Relaxed point defects in Li8TaNb7O24 (R3)

Each is one defect in a periodic cell, named by the atoms that it adds and removes. Nearby atoms may have rearranged, and its site needn't be the most stable one. Unless it was free, the lattice is the bulk crystal's, which may come from another functional.

Ir in place of one Nb atom (IrLi16Nb13O48Ta2, charge -2), loosely relaxed in r2SCAN:
80
Lattice="-5.1372 -8.8978 0 -10.2743 0 0 0 -5.9319 -9.2493" pbc="T T T"
O -9.362 -7.643 -8.652
O -7.08 -5.882 -8.677
O -14.448 -13.216 -8.587
O -9.283 -13.225 -8.574
O -11.932 -12.047 -8.562
O -6.818 -12.033 -8.581
O -9.606 -10.363 -8.578
O -4.432 -10.333 -8.566
O -11.863 -8.772 -8.574
O -6.673 -8.769 -8.634
O -4.22 -7.572 -8.575
O -1.861 -5.869 -8.578
Nb -5.138 -11.862 -7.696
Nb -2.563 -7.403 -7.692
Ta -10.264 -11.873 -7.644
Ir -7.699 -7.414 -7.514
Li -7.707 -13.337 -6.984
Li -10.222 -8.869 -7.021
Li -5.19 -8.869 -7.034
Li -7.684 -4.502 -7.015
O -13.819 -11.763 -6.258
O -8.72 -11.749 -6.272
O -11.181 -10.556 -6.287
O -6.01 -10.562 -6.258
O -8.333 -8.901 -6.295
O -3.274 -8.85 -6.27
O -6.094 -7.197 -6.325
O -8.684 -6.11 -6.323
O -3.416 -6.105 -6.252
O -5.806 -4.375 -6.267
O -0.705 -4.367 -6.259
O -11.269 -7.318 -6.247
Nb -12.863 -10.376 -5.385
Nb -10.298 -5.92 -5.373
Nb -7.677 -10.393 -5.346
Nb -5.101 -5.937 -5.347
Li -5.156 -11.87 -4.658
Li -7.686 -7.433 -4.718
Li -2.565 -7.393 -4.661
Li -5.111 -2.992 -4.658
O -9.288 -10.259 -3.968
O -14.42 -10.248 -3.957
O -11.943 -9.074 -3.962
O -6.797 -9.073 -3.959
O -9.559 -7.372 -3.966
O -4.484 -7.38 -3.977
O -6.734 -5.819 -3.976
O -9.369 -4.638 -3.97
O -7.012 -2.909 -3.961
O -11.845 -5.805 -3.932
O -4.239 -4.631 -3.934
O -1.899 -2.921 -3.939
Nb -10.268 -8.887 -3.075
Nb -7.692 -4.446 -3.069
Ta -5.134 -8.909 -3.017
Nb -2.568 -4.459 -2.949
Li -10.301 -5.89 -2.375
Li -5.09 -5.937 -2.363
Li -2.581 -1.538 -2.362
Li -12.845 -10.372 -2.346
O -13.861 -8.74 -1.695
O -11.124 -7.587 -1.664
O -6.051 -7.592 -1.67
O -8.404 -5.895 -1.654
O -6.136 -4.373 -1.66
O -8.597 -3.171 -1.676
O -5.804 -1.424 -1.671
O -0.689 -1.403 -1.672
O -8.676 -8.792 -1.645
O -3.24 -5.893 -1.623
O -11.255 -4.307 -1.628
O -3.483 -3.154 -1.616
Nb -7.725 -7.412 -0.757
Nb -12.763 -7.485 -0.676
Nb -5.243 -2.973 -0.696
Nb -10.218 -2.897 -0.679
Li -2.557 -4.46 -0.091
Li -15.359 -8.911 -0.026
Li -7.725 -4.411 -0.028
Li -5.166 -0.036 -0.04

Ir in place of one Nb atom (IrLi16Nb13O48Ta2, atomic moments summing to 1.9 μB), loosely relaxed in r2SCAN:
80
Lattice="-5.1372 -8.8978 0 -10.2743 0 0 0 -5.9319 -9.2493" pbc="T T T"
O -14.441 -13.216 -8.583
O -9.277 -13.215 -8.572
O -11.922 -12.074 -8.56
O -6.814 -12.044 -8.577
O -9.629 -10.33 -8.607
O -4.453 -10.32 -8.553
O -11.87 -8.771 -8.591
O -6.707 -8.779 -8.581
O -9.408 -7.593 -8.577
O -4.242 -7.591 -8.574
O -7.05 -5.903 -8.581
O -1.875 -5.874 -8.581
Nb -5.146 -11.865 -7.69
Nb -7.736 -7.472 -7.657
Nb -2.562 -7.406 -7.698
Ta -10.224 -11.85 -7.629
Li -12.817 -13.347 -6.996
Li -7.706 -13.31 -6.954
Li -10.264 -8.922 -6.985
Li -5.15 -8.877 -6.991
O -8.699 -11.68 -6.306
O -11.198 -10.572 -6.289
O -6.122 -10.533 -6.265
O -8.376 -8.847 -6.292
O -3.257 -8.832 -6.257
O -11.262 -7.295 -6.259
O -6.116 -7.277 -6.273
O -8.608 -6.101 -6.268
O -3.449 -6.104 -6.257
O -5.78 -4.377 -6.261
O -0.692 -4.379 -6.252
O -13.872 -11.732 -6.246
Nb -12.864 -10.369 -5.374
Nb -10.279 -5.923 -5.384
Nb -5.121 -5.948 -5.37
Ir -7.679 -10.355 -5.249
Li -10.264 -11.871 -4.681
Li -5.134 -11.856 -4.663
Li -7.686 -7.438 -4.703
Li -2.576 -7.417 -4.682
O -14.422 -10.234 -3.951
O -9.24 -10.229 -4.028
O -11.931 -9.085 -3.953
O -6.782 -9.084 -3.98
O -9.576 -7.363 -3.959
O -6.725 -5.809 -3.962
O -7.02 -2.909 -3.957
O -1.923 -2.945 -4.027
O -4.465 -7.355 -3.945
O -11.845 -5.824 -3.941
O -9.384 -4.629 -3.94
O -4.258 -4.628 -3.926
Nb -10.268 -8.871 -3.064
Nb -2.575 -4.468 -3.059
Nb -7.697 -4.447 -3.072
Ta -5.119 -8.889 -3.02
Li -12.84 -10.371 -2.367
Li -10.276 -5.906 -2.372
Li -5.131 -5.942 -2.369
Li -7.687 -10.382 -2.334
O -11.159 -7.606 -1.661
O -6.058 -7.611 -1.672
O -11.276 -4.303 -1.665
O -5.801 -1.44 -1.667
O -0.67 -1.419 -1.664
O -13.849 -8.752 -1.649
O -8.694 -8.791 -1.643
O -8.394 -5.875 -1.637
O -3.238 -5.886 -1.626
O -6.126 -4.336 -1.633
O -8.595 -3.139 -1.641
O -3.463 -3.139 -1.65
Nb -5.135 -2.97 -0.755
Nb -12.807 -7.409 -0.708
Nb -7.733 -7.41 -0.744
Nb -10.262 -2.971 -0.747
Li -10.287 -8.903 -0.011
Li -5.131 -8.899 -0.047
Li -12.82 -4.476 -0.026
Li -7.719 -4.45 -0.036

Ir in place of one Nb atom (IrLi16Nb13O48Ta2, charge +2, atomic moments summing to 1.8 μB), loosely relaxed in r2SCAN:
80
Lattice="-5.1372 -8.8978 0 -10.2743 0 0 0 -5.9319 -9.2493" pbc="T T T"
O -9.273 -13.201 -8.571
O -11.934 -12.072 -8.562
O -6.794 -12.053 -8.554
O -9.613 -10.324 -8.566
O -4.435 -10.327 -8.618
O -11.859 -8.768 -8.567
O -6.72 -8.798 -8.615
O -4.256 -7.595 -8.604
O -7.031 -5.89 -8.553
O -1.889 -5.868 -8.556
O -14.413 -13.241 -8.529
O -9.391 -7.6 -8.541
Ta -10.269 -11.86 -7.66
Nb -5.115 -11.821 -7.707
Nb -7.685 -7.461 -7.713
Nb -2.597 -7.411 -7.714
Li -7.744 -13.361 -7.015
Li -12.826 -13.299 -6.998
Li -10.251 -8.915 -6.995
Li -5.128 -8.894 -6.956
O -8.71 -11.724 -6.268
O -11.179 -10.581 -6.275
O -6.029 -10.592 -6.277
O -3.219 -8.819 -6.265
O -6.175 -7.277 -6.264
O -11.176 -7.224 -6.266
O -8.731 -6.057 -6.252
O -0.68 -4.528 -6.254
O -5.791 -4.388 -6.266
O -13.871 -11.741 -6.238
O -8.373 -8.81 -6.235
O -3.45 -6.14 -6.248
Nb -12.855 -10.379 -5.376
Nb -7.696 -10.368 -5.379
Nb -5.134 -5.942 -5.374
Ir -10.28 -5.924 -5.257
Li -10.268 -11.867 -4.699
Li -2.638 -7.436 -4.664
Li -5.099 -11.803 -4.65
Li -7.652 -7.481 -4.636
O -9.274 -10.246 -3.952
O -11.931 -9.057 -3.977
O -9.622 -7.324 -4.03
O -11.803 -5.81 -4.045
O -6.753 -5.804 -3.991
O -9.389 -4.661 -4.021
O -1.868 -2.953 -3.997
O -14.394 -10.225 -3.938
O -6.789 -9.133 -3.931
O -4.501 -7.359 -3.941
O -4.224 -4.656 -3.945
O -7.029 -2.906 -3.95
Nb -10.292 -8.918 -3.061
Nb -7.678 -4.443 -3.057
Ta -5.129 -8.9 -3.016
Nb -2.578 -4.41 -3.038
Li -12.889 -10.383 -2.379
Li -7.685 -10.325 -2.374
Li -5.107 -5.973 -2.372
Li -10.255 -5.926 -2.244
O -8.714 -8.747 -1.654
O -11.174 -7.593 -1.662
O -6.113 -4.334 -1.679
O -8.622 -3.162 -1.66
O -3.461 -3.123 -1.694
O -5.835 -1.433 -1.677
O -13.848 -8.769 -1.629
O -6.038 -7.61 -1.646
O -8.377 -5.863 -1.639
O -3.223 -5.884 -1.646
O -11.27 -4.331 -1.649
O -0.67 -1.424 -1.634
Nb -5.138 -2.959 -0.788
Nb -12.832 -7.416 -0.735
Nb -7.713 -7.404 -0.744
Nb -10.275 -2.973 -0.738
Li -10.263 -8.854 -0.025
Li -5.14 -8.9 -0.006
Li -12.796 -4.485 -0.022
Li -7.744 -4.482 -0.034

Ir in place of one Nb atom (IrLi16Nb13O48Ta2, charge +4), loosely relaxed in r2SCAN:
80
Lattice="-5.1372 -8.8978 0 -10.2743 0 0 0 -5.9319 -9.2493" pbc="T T T"
Li -10.275 -5.932 -9.233
O -4.411 -10.309 -8.665
O -6.733 -8.817 -8.672
O -4.279 -7.561 -8.661
O -9.257 -13.195 -8.581
O -11.931 -12.086 -8.576
O -6.782 -12.056 -8.563
O -9.629 -10.32 -8.583
O -11.871 -8.758 -8.579
O -7.029 -5.896 -8.573
O -14.41 -13.239 -8.525
O -9.398 -7.597 -8.519
O -1.872 -5.865 -8.509
Ta -10.27 -11.863 -7.671
Nb -5.101 -11.784 -7.742
Nb -7.657 -7.475 -7.741
Nb -2.644 -7.423 -7.742
Li -7.776 -13.364 -7.045
Li -12.813 -13.277 -7.035
Li -10.227 -8.952 -7.032
Li -5.137 -8.896 -6.825
O -8.716 -11.718 -6.281
O -11.189 -10.591 -6.293
O -6.028 -10.596 -6.304
O -3.219 -8.82 -6.294
O -6.168 -7.283 -6.296
O -5.784 -4.391 -6.284
O -13.899 -11.76 -6.229
O -8.369 -8.791 -6.239
O -11.137 -7.199 -6.221
O -3.432 -6.161 -6.238
O -8.757 -6.069 -6.246
O -0.645 -4.562 -6.241
Nb -12.853 -10.38 -5.396
Nb -7.699 -10.373 -5.396
Nb -5.142 -5.94 -5.39
Ir -10.271 -5.931 -5.238
Li -10.267 -11.865 -4.733
Li -2.697 -7.437 -4.653
Li -5.092 -11.747 -4.632
Li -7.63 -7.516 -4.644
O -11.896 -9.009 -4.053
O -9.632 -7.302 -4.063
O -11.794 -5.794 -4.091
O -6.819 -5.794 -4.068
O -9.398 -4.708 -4.081
O -9.265 -10.239 -3.962
O -4.239 -4.666 -3.952
O -1.85 -2.984 -4.043
O -7.042 -2.898 -3.958
O -14.366 -10.194 -3.948
O -6.782 -9.159 -3.946
O -4.539 -7.345 -3.944
Nb -10.308 -8.97 -3.036
Ta -5.136 -8.896 -3.012
Nb -7.594 -4.427 -3.008
Nb -2.615 -4.38 -3.03
Li -12.943 -10.4 -2.373
Li -7.678 -10.288 -2.378
Li -5.056 -6.007 -2.359
Li -10.261 -5.933 -2.125
O -8.714 -8.74 -1.663
O -11.175 -7.602 -1.685
O -8.372 -5.864 -1.658
O -3.203 -5.879 -1.662
O -6.075 -4.356 -1.718
O -11.274 -4.321 -1.68
O -8.639 -3.18 -1.689
O -3.472 -3.09 -1.732
O -5.869 -1.451 -1.724
O -13.85 -8.77 -1.639
O -6.035 -7.611 -1.648
O -0.67 -1.421 -1.641
Nb -7.706 -7.404 -0.753
Nb -5.131 -2.948 -0.784
Nb -12.837 -7.425 -0.745
Nb -10.288 -2.966 -0.746
Li -10.27 -8.804 -0.017
Li -12.766 -4.503 -0.016
Li -7.78 -4.505 -0.001

Ir in place of one Nb atom (IrLi16Nb13O48Ta2, charge -3, atomic moments summing to 0.9 μB), loosely relaxed in r2SCAN:
80
Lattice="-5.1372 -8.8978 0 -10.2743 0 0 0 -5.9319 -9.2493" pbc="T T T"
O -9.366 -7.638 -8.656
O -7.063 -5.885 -8.684
O -14.438 -13.237 -8.596
O -9.293 -13.221 -8.58
O -11.928 -12.043 -8.567
O -6.815 -12.019 -8.599
O -9.592 -10.363 -8.59
O -4.459 -10.353 -8.613
O -11.853 -8.791 -8.584
O -6.677 -8.765 -8.643
O -4.226 -7.558 -8.598
O -1.894 -5.889 -8.615
Ta -10.26 -11.865 -7.651
Nb -5.113 -11.898 -7.649
Nb -2.559 -7.451 -7.648
Ir -7.697 -7.414 -7.527
Li -12.819 -13.376 -6.994
Li -7.694 -13.354 -6.987
Li -5.177 -8.882 -7.033
Li -10.222 -8.848 -7.011
O -8.705 -11.757 -6.285
O -13.825 -11.714 -6.303
O -11.154 -10.553 -6.292
O -6.018 -10.549 -6.266
O -8.337 -8.896 -6.303
O -3.277 -8.847 -6.293
O -11.268 -7.271 -6.292
O -6.087 -7.203 -6.34
O -8.656 -6.099 -6.319
O -3.426 -6.096 -6.257
O -5.806 -4.372 -6.27
O -0.712 -4.37 -6.279
Nb -7.682 -10.394 -5.358
Nb -5.104 -5.938 -5.355
Nb -12.81 -10.369 -5.331
Nb -10.256 -5.915 -5.33
Li -5.137 -11.865 -4.667
Li -7.705 -7.438 -4.704
Li -2.545 -7.391 -4.672
Li -5.127 -3.002 -4.647
O -9.276 -10.275 -3.98
O -14.429 -10.242 -3.962
O -11.942 -9.058 -3.983
O -6.794 -9.066 -3.97
O -9.591 -7.38 -4.007
O -4.469 -7.38 -3.987
O -6.723 -5.835 -3.983
O -9.377 -4.613 -3.992
O -7.049 -2.927 -4
O -1.884 -2.917 -3.95
O -11.852 -5.801 -3.938
O -4.235 -4.628 -3.94
Nb -10.245 -8.924 -3.029
Ta -5.131 -8.901 -3.028
Nb -7.686 -4.493 -3.023
Nb -2.561 -4.45 -2.96
Li -12.832 -10.387 -2.351
Li -10.292 -5.901 -2.37
Li -5.083 -5.918 -2.351
Li -2.577 -1.522 -2.352
O -13.85 -8.749 -1.705
O -8.678 -8.741 -1.69
O -11.134 -7.573 -1.667
O -6.026 -7.589 -1.676
O -8.404 -5.89 -1.672
O -6.123 -4.324 -1.706
O -8.6 -3.161 -1.676
O -5.812 -1.421 -1.692
O -0.689 -1.402 -1.679
O -3.237 -5.891 -1.625
O -11.244 -4.31 -1.636
O -3.46 -3.144 -1.625
Nb -12.769 -7.49 -0.684
Nb -7.676 -7.408 -0.704
Nb -5.204 -2.97 -0.652
Nb -10.217 -2.895 -0.686
Li -2.569 -4.47 -0.091
Li -7.712 -4.412 -0.023
Li -10.237 -0.021 -0.012
Li -5.161 -0.034 -0.038

Ir in place of one Nb atom (IrLi16Nb13O48Ta2, charge -1, atomic moments summing to 0.9 μB), loosely relaxed in r2SCAN:
80
Lattice="-5.1372 -8.8978 0 -10.2743 0 0 0 -5.9319 -9.2493" pbc="T T T"
O -7.075 -5.899 -8.661
O -14.441 -13.218 -8.589
O -9.281 -13.219 -8.572
O -11.932 -12.064 -8.563
O -6.813 -12.039 -8.578
O -9.609 -10.354 -8.58
O -4.454 -10.319 -8.567
O -11.857 -8.767 -8.58
O -6.715 -8.763 -8.596
O -9.36 -7.617 -8.637
O -4.232 -7.579 -8.574
O -1.867 -5.871 -8.578
Nb -5.133 -11.862 -7.701
Nb -2.567 -7.406 -7.697
Ta -10.265 -11.868 -7.649
Ir -7.697 -7.428 -7.551
Li -12.817 -13.386 -7.003
Li -7.707 -13.338 -6.991
Li -10.237 -8.88 -7.018
Li -5.168 -8.881 -7.022
O -13.827 -11.759 -6.262
O -8.714 -11.74 -6.273
O -11.18 -10.562 -6.289
O -6.023 -10.567 -6.261
O -8.346 -8.871 -6.297
O -3.263 -8.847 -6.27
O -11.266 -7.308 -6.252
O -6.107 -7.225 -6.331
O -8.637 -6.135 -6.331
O -3.431 -6.107 -6.254
O -5.801 -4.377 -6.263
O -0.692 -4.389 -6.261
Nb -12.86 -10.377 -5.384
Nb -10.296 -5.929 -5.376
Nb -5.106 -5.934 -5.356
Nb -7.679 -10.392 -5.35
Li -10.252 -11.884 -4.659
Li -5.145 -11.868 -4.658
Li -7.68 -7.438 -4.675
Li -2.571 -7.404 -4.665
O -9.287 -10.257 -3.966
O -14.419 -10.245 -3.957
O -11.939 -9.075 -3.96
O -6.8 -9.083 -3.959
O -9.561 -7.369 -3.974
O -4.486 -7.375 -3.979
O -6.727 -5.816 -3.976
O -9.366 -4.642 -3.972
O -7.014 -2.91 -3.957
O -11.836 -5.81 -3.945
O -4.236 -4.635 -3.936
O -1.899 -2.921 -3.947
Nb -10.267 -8.884 -3.075
Nb -7.691 -4.449 -3.071
Ta -5.135 -8.906 -3.026
Nb -2.56 -4.466 -2.98
Li -12.851 -10.37 -2.359
Li -10.292 -5.89 -2.36
Li -2.575 -1.522 -2.354
Li -5.096 -5.939 -2.349
O -13.859 -8.74 -1.694
O -11.137 -7.588 -1.661
O -6.051 -7.598 -1.672
O -8.397 -5.889 -1.652
O -8.591 -3.165 -1.662
O -5.822 -1.423 -1.656
O -0.679 -1.409 -1.669
O -8.688 -8.79 -1.64
O -3.234 -5.888 -1.622
O -6.132 -4.355 -1.646
O -11.26 -4.298 -1.629
O -3.493 -3.147 -1.622
Nb -7.725 -7.413 -0.754
Nb -12.782 -7.476 -0.696
Nb -5.209 -2.957 -0.723
Nb -10.216 -2.91 -0.695
Li -2.558 -4.462 -0.075
Li -15.368 -8.903 -0.029
Li -7.731 -4.427 -0.018
Li -5.156 -0.025 -0.026

Ir in place of one Nb atom (IrLi16Nb13O48Ta2, charge +1, atomic moments summing to 2.7 μB), loosely relaxed in r2SCAN:
80
Lattice="-5.1372 -8.8978 0 -10.2743 0 0 0 -5.9319 -9.2493" pbc="T T T"
O -14.407 -13.225 -8.576
O -9.275 -13.209 -8.571
O -11.931 -12.1 -8.564
O -6.805 -12.047 -8.574
O -9.616 -10.326 -8.57
O -4.472 -10.308 -8.574
O -11.829 -8.759 -8.583
O -6.782 -8.725 -8.565
O -9.302 -7.571 -8.56
O -4.247 -7.61 -8.565
O -7.039 -5.97 -8.576
O -1.879 -5.873 -8.572
Ta -10.262 -11.866 -7.656
Nb -5.134 -11.866 -7.699
Nb -2.562 -7.408 -7.695
Ir -7.702 -7.415 -7.587
Li -12.836 -13.325 -6.995
Li -7.705 -13.34 -7.015
Li -10.286 -8.922 -6.995
Li -5.109 -8.897 -6.999
O -13.846 -11.741 -6.255
O -8.71 -11.723 -6.272
O -11.183 -10.588 -6.283
O -6.039 -10.547 -6.284
O -8.36 -8.822 -6.325
O -3.238 -8.835 -6.261
O -11.247 -7.296 -6.275
O -6.151 -7.275 -6.34
O -8.604 -6.135 -6.346
O -3.462 -6.118 -6.262
O -5.801 -4.403 -6.28
O -0.675 -4.393 -6.26
Nb -12.858 -10.377 -5.369
Nb -7.68 -10.378 -5.369
Nb -10.286 -5.933 -5.377
Nb -5.123 -5.935 -5.368
Li -15.379 -11.864 -4.675
Li -10.272 -11.85 -4.673
Li -2.593 -7.44 -4.678
Li -7.692 -7.435 -4.591
O -9.279 -10.241 -3.976
O -9.581 -7.36 -3.96
O -4.492 -7.378 -3.974
O -11.856 -5.817 -3.975
O -6.72 -5.812 -3.968
O -9.363 -4.646 -3.966
O -4.246 -4.635 -3.962
O -1.88 -2.924 -3.984
O -14.416 -10.245 -3.945
O -11.943 -9.077 -3.949
O -6.798 -9.105 -3.947
O -7.013 -2.908 -3.947
Nb -10.275 -8.893 -3.068
Nb -2.563 -4.451 -3.086
Nb -7.691 -4.445 -3.067
Ta -5.13 -8.904 -3.028
Li -12.841 -10.375 -2.353
Li -7.693 -10.366 -2.361
Li -10.257 -5.936 -2.354
Li -5.144 -5.941 -2.351
O -6.042 -7.612 -1.662
O -11.266 -4.331 -1.656
O -3.468 -3.138 -1.67
O -13.849 -8.764 -1.643
O -8.699 -8.783 -1.634
O -11.17 -7.599 -1.633
O -8.386 -5.874 -1.638
O -3.25 -5.874 -1.645
O -6.133 -4.325 -1.618
O -8.596 -3.15 -1.632
O -5.821 -1.422 -1.628
O -0.655 -1.426 -1.634
Nb -12.84 -7.395 -0.756
Nb -7.721 -7.413 -0.753
Nb -10.267 -2.997 -0.756
Nb -5.121 -2.956 -0.765
Li -15.394 -8.887 -0.027
Li -10.256 -8.909 -0.034
Li -12.824 -4.469 -0.033
Li -7.733 -4.463 -0.048

Ir in place of one Nb atom (IrLi16Nb13O48Ta2, charge +3, atomic moments summing to 0.9 μB), loosely relaxed in r2SCAN:
80
Lattice="-5.1372 -8.8978 0 -10.2743 0 0 0 -5.9319 -9.2493" pbc="T T T"
O -9.267 -13.2 -8.571
O -11.93 -12.078 -8.566
O -6.788 -12.058 -8.554
O -9.616 -10.32 -8.567
O -4.426 -10.316 -8.633
O -11.861 -8.763 -8.564
O -6.723 -8.814 -8.633
O -4.273 -7.59 -8.615
O -7.032 -5.895 -8.557
O -14.414 -13.243 -8.515
O -9.4 -7.59 -8.509
O -1.886 -5.87 -8.547
Ta -10.266 -11.86 -7.663
Nb -5.11 -11.801 -7.718
Nb -7.663 -7.474 -7.725
Nb -2.617 -7.41 -7.727
Li -7.75 -13.359 -7.024
Li -12.813 -13.282 -7.016
Li -10.245 -8.934 -6.992
Li -5.122 -8.889 -6.937
O -8.709 -11.717 -6.272
O -11.183 -10.588 -6.278
O -6.028 -10.591 -6.286
O -3.21 -8.815 -6.271
O -6.181 -7.273 -6.272
O -5.785 -4.392 -6.271
O -13.878 -11.751 -6.233
O -8.372 -8.79 -6.227
O -11.153 -7.219 -6.233
O -8.773 -6.051 -6.235
O -3.434 -6.147 -6.238
O -0.665 -4.541 -6.24
Nb -12.855 -10.379 -5.382
Nb -7.696 -10.365 -5.382
Nb -5.131 -5.943 -5.378
Ir -10.279 -5.931 -5.228
Li -10.27 -11.867 -4.711
Li -2.665 -7.444 -4.652
Li -5.096 -11.786 -4.643
Li -7.636 -7.494 -4.619
O -11.783 -5.801 -4.063
O -9.273 -10.248 -3.954
O -11.926 -9.047 -3.992
O -9.625 -7.324 -4.031
O -6.769 -5.794 -4.013
O -9.403 -4.666 -4.039
O -1.864 -2.97 -4.016
O -14.385 -10.217 -3.941
O -6.788 -9.148 -3.93
O -4.516 -7.357 -3.942
O -4.225 -4.662 -3.945
O -7.035 -2.907 -3.949
Nb -10.295 -8.936 -3.054
Ta -5.13 -8.902 -3.013
Nb -7.658 -4.44 -3.039
Nb -2.598 -4.39 -3.019
Li -12.902 -10.381 -2.384
Li -7.678 -10.309 -2.373
Li -5.101 -5.986 -2.373
Li -10.252 -5.933 -2.2
O -8.72 -8.746 -1.655
O -11.183 -7.596 -1.673
O -11.265 -4.328 -1.661
O -6.104 -4.34 -1.691
O -8.624 -3.163 -1.66
O -3.459 -3.108 -1.705
O -5.846 -1.44 -1.686
O -13.852 -8.768 -1.627
O -6.04 -7.613 -1.647
O -8.374 -5.862 -1.64
O -3.219 -5.879 -1.649
O -0.666 -1.425 -1.63
Nb -5.14 -2.957 -0.792
Nb -12.836 -7.417 -0.735
Nb -7.711 -7.408 -0.745
Nb -10.276 -2.971 -0.734
Li -5.141 -8.897 -0.002
Li -10.265 -8.841 -0.025
Li -12.784 -4.489 -0.012
Li -7.755 -4.497 -0.032

Ir in place of one Nb atom (IrLi16Nb13O48Ta2, charge -4), loosely relaxed in r2SCAN:
80
Lattice="-5.1372 -8.8978 0 -10.2743 0 0 0 -5.9319 -9.2493" pbc="T T T"
Li -10.254 -5.965 -9.235
O -7.063 -5.894 -8.674
O -14.435 -13.258 -8.585
O -9.314 -13.23 -8.574
O -11.933 -12.047 -8.556
O -6.823 -12.029 -8.581
O -9.589 -10.371 -8.586
O -4.48 -10.378 -8.631
O -11.852 -8.813 -8.577
O -6.702 -8.779 -8.636
O -9.378 -7.642 -8.639
O -4.239 -7.572 -8.577
O -1.918 -5.909 -8.628
Ta -10.263 -11.869 -7.642
Nb -5.102 -11.926 -7.607
Nb -2.551 -7.481 -7.606
Ir -7.7 -7.418 -7.512
Li -7.677 -13.368 -6.972
Li -5.156 -8.892 -7.015
Li -10.226 -8.838 -6.995
Li -7.684 -4.478 -6.981
O -8.698 -11.768 -6.285
O -13.828 -11.694 -6.315
O -11.14 -10.558 -6.283
O -6.028 -10.534 -6.262
O -8.351 -8.899 -6.29
O -3.282 -8.842 -6.272
O -11.269 -7.248 -6.31
O -6.084 -7.212 -6.333
O -8.641 -6.097 -6.293
O -3.438 -6.086 -6.251
O -5.812 -4.375 -6.259
O -0.72 -4.365 -6.256
Nb -7.687 -10.4 -5.35
Nb -12.788 -10.374 -5.288
Nb -10.238 -5.918 -5.287
Nb -5.112 -5.945 -5.345
Li -12.809 -7.408 -4.661
Li -7.731 -7.441 -4.685
Li -10.263 -2.985 -4.655
Li -5.145 -3.013 -4.625
O -9.273 -10.292 -3.972
O -14.449 -10.248 -3.956
O -11.949 -9.063 -3.969
O -6.797 -9.066 -3.961
O -9.616 -7.39 -4.013
O -4.463 -7.387 -3.983
O -6.72 -5.853 -3.972
O -9.387 -4.615 -3.973
O -7.069 -2.941 -4.008
O -11.874 -5.805 -3.933
O -4.24 -4.629 -3.93
O -1.882 -2.92 -3.946
Nb -10.236 -8.951 -2.986
Ta -5.134 -8.902 -3.019
Nb -7.68 -4.521 -2.982
Nb -2.569 -4.449 -2.948
Li -10.278 -5.915 -2.359
Li -5.085 -5.906 -2.331
Li -7.677 -1.505 -2.341
Li -2.582 -1.517 -2.335
O -13.845 -8.762 -1.702
O -8.679 -8.722 -1.702
O -11.144 -7.561 -1.659
O -6.013 -7.591 -1.668
O -6.121 -4.303 -1.716
O -8.608 -3.149 -1.667
O -5.819 -1.416 -1.673
O -0.694 -1.406 -1.67
O -8.409 -5.882 -1.65
O -3.242 -5.896 -1.616
O -11.24 -4.319 -1.635
O -3.451 -3.148 -1.618
Nb -12.773 -7.501 -0.673
Nb -7.653 -7.412 -0.661
Nb -10.224 -2.902 -0.678
Nb -5.192 -2.971 -0.603
Li -2.588 -4.481 -0.077
Li -7.706 -4.441 -0.015
Li -5.134 -0.049 -0.027
